Relaxed structures from a DFT study of interstitial H at the Si core of the Lomer edge dislocation in SiC (F-43m)

They can include metastable forms and reference structures, such as a clean host or a free molecule. Learned potentials proposed many of the starting structures, and made any amorphous part.

The defect in the dipole's cell (C280HSi280, charge -3), relaxed in r2SCAN:
561
Lattice="15.3561 -15.482 -1.5404 15.3562 15.482 1.5401 0 0 12.3218" pbc="T T T"
Si 15.306 -13.818 0.001
C 13.909 -12.65 0.001
C 16.957 -12.722 0.002
Si 15.744 -9.393 0
Si 18.819 -9.435 -0.002
Si 12.734 -9.317 -0.001
Si 9.724 -9.206 -0.001
C 14.272 -8.264 -0.001
C 17.308 -8.304 -0.001
C 20.419 -8.345 -0.004
C 8.183 -8.191 -0.001
C 11.265 -8.205 -0.001
Si 6.649 -5.153 0.001
Si 9.728 -5.155 0
Si 12.743 -5.071 -0.002
Si 15.745 -4.995 -0.003
Si 18.827 -4.952 -0.002
Si 21.964 -4.887 -0.001
Si 25.112 -4.888 -0.001
C 8.188 -4.168 0.001
C 11.202 -4.06 -0.002
C 5.18 -4.047 0.003
C 14.181 -3.921 -0.006
C 17.228 -3.869 -0.003
C 20.346 -3.797 -0.001
C 26.742 -3.794 -0.001
C 23.543 -3.698 -0.001
Si 7.045 -1.024 0.003
Si 9.349 -1.033 0.002
Si 4.175 -0.67 0.001
Si 12.221 -0.686 -0.001
Si 1.119 -0.582 0
Si 15.265 -0.593 0.002
Si 18.36 -0.525 -0.001
Si 28.726 -0.518 -0.001
Si 21.548 -0.373 -0.001
Si 25.53 -0.371 -0.002
C 15.055 -14.905 1.541
Si 14.065 -11.563 1.541
Si 17.105 -11.628 1.541
C 15.65 -10.485 1.541
C 18.733 -10.549 1.539
C 12.669 -10.372 1.54
Si 8.186 -7.178 1.54
Si 11.272 -7.182 1.539
Si 14.29 -7.194 1.539
Si 17.327 -7.192 1.539
Si 20.429 -7.198 1.538
Si 23.536 -7.21 1.54
C 6.639 -6.169 1.541
C 9.732 -6.172 1.54
C 12.778 -6.119 1.539
C 15.792 -6.088 1.538
C 18.867 -6.077 1.539
C 21.985 -6.04 1.539
Si 8.194 -3.163 1.543
Si 5.256 -3.001 1.544
Si 11.143 -3.017 1.539
Si 14.073 -2.84 1.532
Si 17.113 -2.767 1.538
Si 20.261 -2.671 1.538
Si 26.823 -2.669 1.538
Si 23.537 -2.54 1.538
C 9.616 -2.047 1.541
C 3.926 -1.753 1.541
C 12.486 -1.788 1.527
C 15.494 -1.688 1.536
C 18.577 -1.62 1.539
C 28.52 -1.612 1.539
C 21.779 -1.485 1.538
C 25.31 -1.482 1.538
Si 6.223 1.446 1.544
Si 10.169 1.427 1.539
Si 3.037 1.602 1.542
Si 13.355 1.581 1.54
Si 16.421 1.654 1.543
Si 19.435 1.755 1.54
Si 27.644 1.759 1.539
Si 22.249 2.081 1.539
Si 24.828 2.083 1.538
C 4.763 2.661 1.543
C 11.605 2.655 1.545
C 14.771 2.758 1.54
C 17.816 2.829 1.541
C 20.699 3.048 1.54
C 26.381 3.049 1.539
C 23.539 3.321 1.539
Si 9.737 5.935 1.543
Si 6.6 5.963 1.534
Si 12.898 6.039 1.54
Si 15.977 6.084 1.541
Si 18.989 6.163 1.54
Si 21.997 6.276 1.539
C 8.178 7.107 1.541
C 11.29 7.121 1.543
C 14.414 7.179 1.54
C 17.452 7.221 1.54
C 20.458 7.279 1.54
Si 18.996 10.419 1.541
Si 12.9 10.528 1.54
Si 15.993 10.494 1.54
C 14.51 11.621 1.54
C 17.563 11.579 1.54
C 6.78 -2.029 1.55
C 8.157 2.414 1.555
C 10.584 0.311 3.018
Si 15.295 -13.817 3.081
C 16.93 -12.721 3.082
C 13.9 -12.65 3.081
Si 15.741 -9.393 3.081
Si 18.815 -9.434 3.082
Si 12.733 -9.316 3.08
Si 9.724 -9.205 3.079
C 14.271 -8.263 3.08
C 17.305 -8.302 3.081
C 20.416 -8.345 3.081
C 8.183 -8.191 3.08
C 11.265 -8.205 3.08
Si 6.651 -5.152 3.081
Si 9.73 -5.155 3.08
Si 12.746 -5.07 3.08
Si 15.747 -4.994 3.078
Si 18.827 -4.951 3.08
Si 21.964 -4.887 3.08
Si 25.112 -4.888 3.079
C 8.191 -4.168 3.083
C 11.205 -4.06 3.079
C 5.181 -4.048 3.082
C 14.184 -3.92 3.077
C 17.23 -3.869 3.079
C 20.347 -3.797 3.079
C 26.741 -3.794 3.079
C 23.543 -3.698 3.079
Si 7.047 -1.005 3.091
Si 9.364 -1.035 3.08
Si 4.166 -0.669 3.081
Si 12.28 -0.714 3.068
Si 1.113 -0.582 3.08
Si 15.291 -0.6 3.072
Si 18.37 -0.526 3.081
Si 28.723 -0.518 3.079
Si 21.551 -0.373 3.079
Si 25.53 -0.371 3.078
C 5.87 0.389 3.087
C 2.781 0.517 3.083
C 13.651 0.485 3.06
C 16.697 0.566 3.08
C 19.772 0.671 3.079
C 27.321 0.675 3.08
C 22.724 1.066 3.079
C 24.361 1.068 3.078
Si 8.095 3.62 3.062
Si 4.866 3.776 3.079
Si 11.47 3.766 3.079
Si 14.608 3.841 3.082
Si 17.653 3.912 3.082
Si 20.603 4.097 3.08
Si 26.472 4.1 3.079
Si 23.538 4.286 3.079
C 6.546 4.817 3.071
C 9.748 4.763 3.089
C 12.97 4.926 3.077
C 16.065 4.994 3.082
C 19.051 5.109 3.08
C 22.009 5.271 3.079
C 25.068 5.271 3.079
Si 11.285 8.271 3.081
Si 14.398 8.287 3.08
Si 17.439 8.288 3.081
Si 20.456 8.3 3.08
C 9.736 9.441 3.08
C 12.856 9.404 3.08
C 15.939 9.402 3.08
C 18.952 9.37 3.081
Si 14.627 12.723 3.079
Si 17.686 12.665 3.08
C 16.259 13.813 3.08
C 15.055 -14.905 4.621
Si 14.065 -11.563 4.621
Si 17.105 -11.628 4.623
C 15.65 -10.485 4.623
C 18.733 -10.549 4.626
C 12.669 -10.372 4.621
Si 8.186 -7.178 4.62
Si 11.273 -7.182 4.62
Si 14.29 -7.193 4.621
Si 17.327 -7.191 4.622
Si 20.429 -7.198 4.623
Si 23.536 -7.21 4.621
C 6.639 -6.17 4.621
C 9.733 -6.172 4.62
C 12.779 -6.118 4.621
C 15.792 -6.087 4.621
C 18.867 -6.077 4.622
C 21.985 -6.04 4.621
Si 8.197 -3.161 4.621
Si 5.255 -3.001 4.621
Si 11.15 -3.019 4.621
Si 14.075 -2.841 4.62
Si 17.116 -2.767 4.62
Si 20.261 -2.671 4.62
Si 26.823 -2.669 4.619
Si 23.537 -2.54 4.619
C 6.781 -2.031 4.621
C 9.624 -2.044 4.621
C 3.925 -1.753 4.622
C 12.489 -1.785 4.621
C 15.495 -1.686 4.62
C 18.58 -1.621 4.62
C 28.519 -1.612 4.619
C 21.78 -1.485 4.619
C 25.31 -1.482 4.618
Si 10.84 1.132 4.621
Si 6.102 1.486 4.623
Si 13.408 1.539 4.622
Si 3.003 1.609 4.622
Si 16.445 1.647 4.62
H 8.583 1.762 4.623
Si 19.44 1.754 4.62
Si 27.64 1.759 4.62
Si 22.251 2.081 4.619
Si 24.828 2.084 4.619
C 7.792 2.539 4.623
C 4.675 2.674 4.623
C 11.719 2.706 4.623
C 14.798 2.745 4.62
C 17.829 2.83 4.621
C 20.703 3.048 4.62
C 26.379 3.05 4.619
C 23.54 3.322 4.619
Si 9.736 5.935 4.622
Si 6.595 5.964 4.622
Si 12.893 6.036 4.621
Si 15.977 6.083 4.621
Si 18.988 6.163 4.621
Si 21.998 6.276 4.62
C 8.175 7.107 4.622
C 11.288 7.121 4.621
C 14.412 7.177 4.621
C 17.451 7.221 4.621
C 20.458 7.278 4.62
Si 18.996 10.418 4.621
Si 12.9 10.528 4.62
Si 15.993 10.494 4.62
C 14.509 11.621 4.62
C 17.563 11.579 4.621
Si 15.306 -13.818 6.161
C 13.909 -12.65 6.162
C 16.957 -12.722 6.163
Si 15.744 -9.393 6.163
Si 18.818 -9.434 6.166
Si 12.734 -9.316 6.161
Si 9.725 -9.205 6.16
C 14.272 -8.263 6.162
C 17.308 -8.303 6.164
C 20.419 -8.344 6.167
C 8.184 -8.191 6.16
C 11.266 -8.205 6.161
Si 6.651 -5.153 6.16
Si 9.73 -5.155 6.161
Si 12.746 -5.07 6.161
Si 15.747 -4.994 6.163
Si 18.828 -4.951 6.162
Si 21.965 -4.887 6.162
Si 25.112 -4.888 6.16
C 8.191 -4.169 6.16
C 11.204 -4.06 6.162
C 5.181 -4.048 6.16
C 14.184 -3.92 6.164
C 17.23 -3.869 6.162
C 20.348 -3.797 6.161
C 26.742 -3.794 6.16
C 23.543 -3.698 6.16
Si 7.046 -1.005 6.152
Si 9.364 -1.034 6.162
Si 4.166 -0.67 6.163
Si 12.28 -0.713 6.172
Si 1.113 -0.582 6.161
Si 15.29 -0.599 6.168
Si 18.37 -0.526 6.159
Si 28.723 -0.518 6.16
Si 21.551 -0.373 6.16
Si 25.53 -0.371 6.159
C 10.583 0.312 6.224
C 5.87 0.389 6.159
C 2.78 0.517 6.162
C 13.651 0.486 6.183
C 16.697 0.566 6.161
C 19.772 0.671 6.161
C 27.321 0.675 6.161
C 22.724 1.066 6.159
C 24.361 1.068 6.159
Si 8.094 3.621 6.183
Si 4.866 3.776 6.167
Si 11.47 3.766 6.165
Si 14.607 3.841 6.16
Si 17.654 3.912 6.159
Si 20.603 4.097 6.16
Si 26.472 4.1 6.16
Si 23.538 4.286 6.159
C 6.545 4.817 6.174
C 9.748 4.764 6.154
C 12.969 4.926 6.165
C 16.064 4.993 6.16
C 19.051 5.109 6.161
C 22.009 5.271 6.16
C 25.068 5.271 6.16
Si 11.285 8.271 6.16
Si 14.398 8.287 6.16
Si 17.439 8.288 6.161
Si 20.456 8.299 6.161
C 9.736 9.441 6.16
C 12.856 9.404 6.16
C 15.939 9.402 6.16
C 18.952 9.37 6.161
Si 14.627 12.723 6.16
Si 17.686 12.665 6.161
C 16.258 13.812 6.161
C 15.061 -14.904 7.702
Si 14.071 -11.563 7.702
Si 17.119 -11.629 7.703
C 18.752 -10.559 7.703
C 15.659 -10.488 7.702
C 12.673 -10.373 7.701
Si 8.186 -7.178 7.7
Si 11.273 -7.183 7.701
Si 14.291 -7.194 7.702
Si 17.329 -7.192 7.704
Si 20.431 -7.199 7.705
Si 23.539 -7.211 7.702
C 6.639 -6.17 7.701
C 9.733 -6.172 7.701
C 12.779 -6.119 7.702
C 15.793 -6.088 7.703
C 18.868 -6.077 7.704
C 21.987 -6.04 7.702
Si 8.194 -3.162 7.699
Si 5.256 -3.001 7.698
Si 11.142 -3.016 7.702
Si 14.072 -2.84 7.708
Si 17.113 -2.767 7.703
Si 20.261 -2.67 7.701
Si 26.824 -2.669 7.699
Si 23.537 -2.54 7.7
C 6.78 -2.029 7.693
C 9.616 -2.047 7.701
C 3.926 -1.753 7.702
C 12.484 -1.788 7.713
C 15.493 -1.688 7.705
C 18.576 -1.62 7.701
C 28.52 -1.612 7.7
C 21.779 -1.485 7.7
C 25.31 -1.482 7.699
Si 6.222 1.446 7.701
Si 10.168 1.428 7.705
Si 3.037 1.602 7.702
Si 13.355 1.581 7.702
Si 16.42 1.654 7.699
Si 19.435 1.755 7.7
Si 27.645 1.759 7.7
Si 22.249 2.081 7.699
Si 24.828 2.084 7.699
C 8.157 2.414 7.691
C 4.762 2.661 7.703
C 11.604 2.655 7.698
C 14.771 2.758 7.702
C 17.816 2.829 7.701
C 20.699 3.048 7.701
C 26.381 3.049 7.7
C 23.539 3.321 7.699
Si 9.737 5.935 7.7
Si 6.6 5.963 7.71
Si 12.898 6.039 7.702
Si 15.977 6.084 7.7
Si 18.988 6.163 7.701
Si 21.998 6.276 7.7
C 8.178 7.107 7.702
C 11.289 7.121 7.699
C 14.413 7.18 7.702
C 17.451 7.22 7.701
C 20.458 7.278 7.701
Si 18.996 10.418 7.701
Si 12.9 10.528 7.7
Si 15.993 10.494 7.701
C 14.509 11.621 7.7
C 17.563 11.579 7.701
Si 15.31 -13.818 9.242
C 13.912 -12.65 9.242
C 16.963 -12.723 9.243
Si 15.747 -9.395 9.242
Si 18.827 -9.439 9.243
Si 12.736 -9.317 9.241
Si 9.725 -9.206 9.24
C 20.429 -8.354 9.242
C 14.274 -8.265 9.241
C 17.313 -8.307 9.242
C 8.184 -8.192 9.241
C 11.266 -8.206 9.241
Si 6.65 -5.152 9.241
Si 9.728 -5.155 9.241
Si 12.743 -5.071 9.243
Si 15.745 -4.994 9.244
Si 18.826 -4.951 9.243
Si 21.965 -4.886 9.241
Si 25.113 -4.888 9.241
C 8.188 -4.168 9.24
C 11.202 -4.06 9.242
C 5.18 -4.047 9.24
C 14.181 -3.92 9.246
C 17.228 -3.868 9.243
C 20.346 -3.796 9.241
C 26.742 -3.793 9.24
C 23.543 -3.698 9.24
Si 7.045 -1.024 9.24
Si 9.349 -1.033 9.24
Si 4.175 -0.67 9.243
Si 12.22 -0.685 9.242
Si 1.119 -0.582 9.241
Si 15.265 -0.593 9.239
Si 18.36 -0.524 9.241
Si 28.726 -0.518 9.24
Si 21.548 -0.373 9.24
Si 25.53 -0.371 9.239
C 5.892 0.384 9.243
C 10.496 0.374 9.246
C 2.792 0.518 9.243
C 13.591 0.509 9.244
C 16.674 0.572 9.242
C 19.763 0.672 9.241
C 27.323 0.675 9.241
C 22.722 1.067 9.24
C 24.36 1.068 9.239
Si 8.18 3.579 9.24
Si 4.901 3.767 9.244
Si 11.467 3.76 9.242
Si 14.606 3.846 9.241
Si 17.651 3.912 9.241
Si 20.602 4.097 9.24
Si 26.475 4.1 9.24
Si 23.538 4.286 9.24
C 6.586 4.786 9.243
C 9.772 4.777 9.242
C 12.968 4.922 9.241
C 16.064 4.995 9.242
C 19.049 5.109 9.241
C 22.009 5.27 9.24
C 25.069 5.27 9.24
Si 11.286 8.271 9.24
Si 14.399 8.288 9.241
Si 17.44 8.288 9.241
Si 20.456 8.3 9.241
C 9.738 9.441 9.241
C 12.857 9.404 9.24
C 15.939 9.402 9.241
C 18.952 9.37 9.241
Si 14.627 12.723 9.241
Si 17.686 12.665 9.242
C 16.259 13.813 9.242
C 15.061 -14.904 10.782
Si 14.071 -11.563 10.782
Si 17.119 -11.629 10.783
C 18.753 -10.559 10.783
C 15.659 -10.488 10.783
C 12.673 -10.373 10.781
Si 8.185 -7.178 10.781
Si 11.272 -7.183 10.781
Si 14.29 -7.195 10.781
Si 17.329 -7.193 10.781
Si 20.432 -7.2 10.779
Si 23.539 -7.211 10.781
C 6.639 -6.169 10.781
C 9.731 -6.172 10.781
C 12.778 -6.121 10.781
C 15.794 -6.091 10.781
C 18.869 -6.078 10.78
C 21.987 -6.041 10.781
Si 8.192 -3.164 10.782
Si 5.253 -3.005 10.782
Si 11.135 -3.015 10.781
Si 14.057 -2.829 10.781
Si 17.107 -2.763 10.781
Si 20.258 -2.67 10.781
Si 26.824 -2.669 10.78
Si 23.537 -2.54 10.78
C 6.774 -2.037 10.782
C 9.611 -2.046 10.782
C 3.927 -1.753 10.783
C 12.46 -1.767 10.781
C 15.479 -1.679 10.781
C 18.571 -1.618 10.781
C 28.521 -1.612 10.78
C 21.776 -1.484 10.78
C 25.31 -1.481 10.779
Si 6.235 1.446 10.784
Si 10.16 1.431 10.782
Si 3.045 1.603 10.783
Si 13.331 1.594 10.782
Si 16.417 1.658 10.782
Si 19.432 1.755 10.781
Si 27.646 1.759 10.781
Si 22.249 2.081 10.78
Si 24.828 2.083 10.78
C 8.174 2.41 10.784
C 4.773 2.658 10.784
C 11.601 2.656 10.783
C 14.764 2.756 10.782
C 17.814 2.83 10.782
C 20.698 3.047 10.781
C 26.382 3.049 10.78
C 23.539 3.321 10.78
Si 6.617 5.948 10.783
Si 9.747 5.941 10.783
Si 12.896 6.037 10.782
Si 15.978 6.085 10.782
Si 18.988 6.163 10.781
Si 21.998 6.275 10.781
C 8.184 7.106 10.783
C 11.294 7.124 10.782
C 14.413 7.178 10.782
C 17.452 7.222 10.782
C 20.458 7.279 10.781
Si 18.996 10.419 10.781
Si 12.9 10.528 10.781
Si 15.993 10.494 10.781
C 14.51 11.621 10.781
C 17.564 11.58 10.782
C 5.892 0.384 12.325
C 10.496 0.374 12.319
C 2.792 0.518 12.323
C 13.592 0.509 12.32
C 16.674 0.572 12.321
C 19.763 0.672 12.321
C 27.323 0.675 12.321
C 22.722 1.067 12.32
C 24.36 1.068 12.32
Si 8.18 3.579 12.326
Si 4.901 3.766 12.323
Si 11.468 3.76 12.323
Si 14.605 3.846 12.323
Si 17.651 3.913 12.322
Si 20.602 4.097 12.321
Si 26.474 4.1 12.32
Si 23.538 4.286 12.32
C 6.586 4.786 12.324
C 9.772 4.776 12.323
C 12.969 4.922 12.323
C 16.064 4.995 12.322
C 19.05 5.109 12.322
C 22.009 5.27 12.321
C 25.069 5.27 12.32
Si 11.286 8.271 12.322
Si 14.399 8.288 12.322
Si 17.44 8.289 12.322
Si 20.456 8.3 12.321
C 9.738 9.441 12.321
C 12.857 9.404 12.322
C 15.939 9.402 12.321
C 18.953 9.371 12.322
Si 14.628 12.724 12.321
Si 17.687 12.665 12.322
C 16.261 13.813 12.322
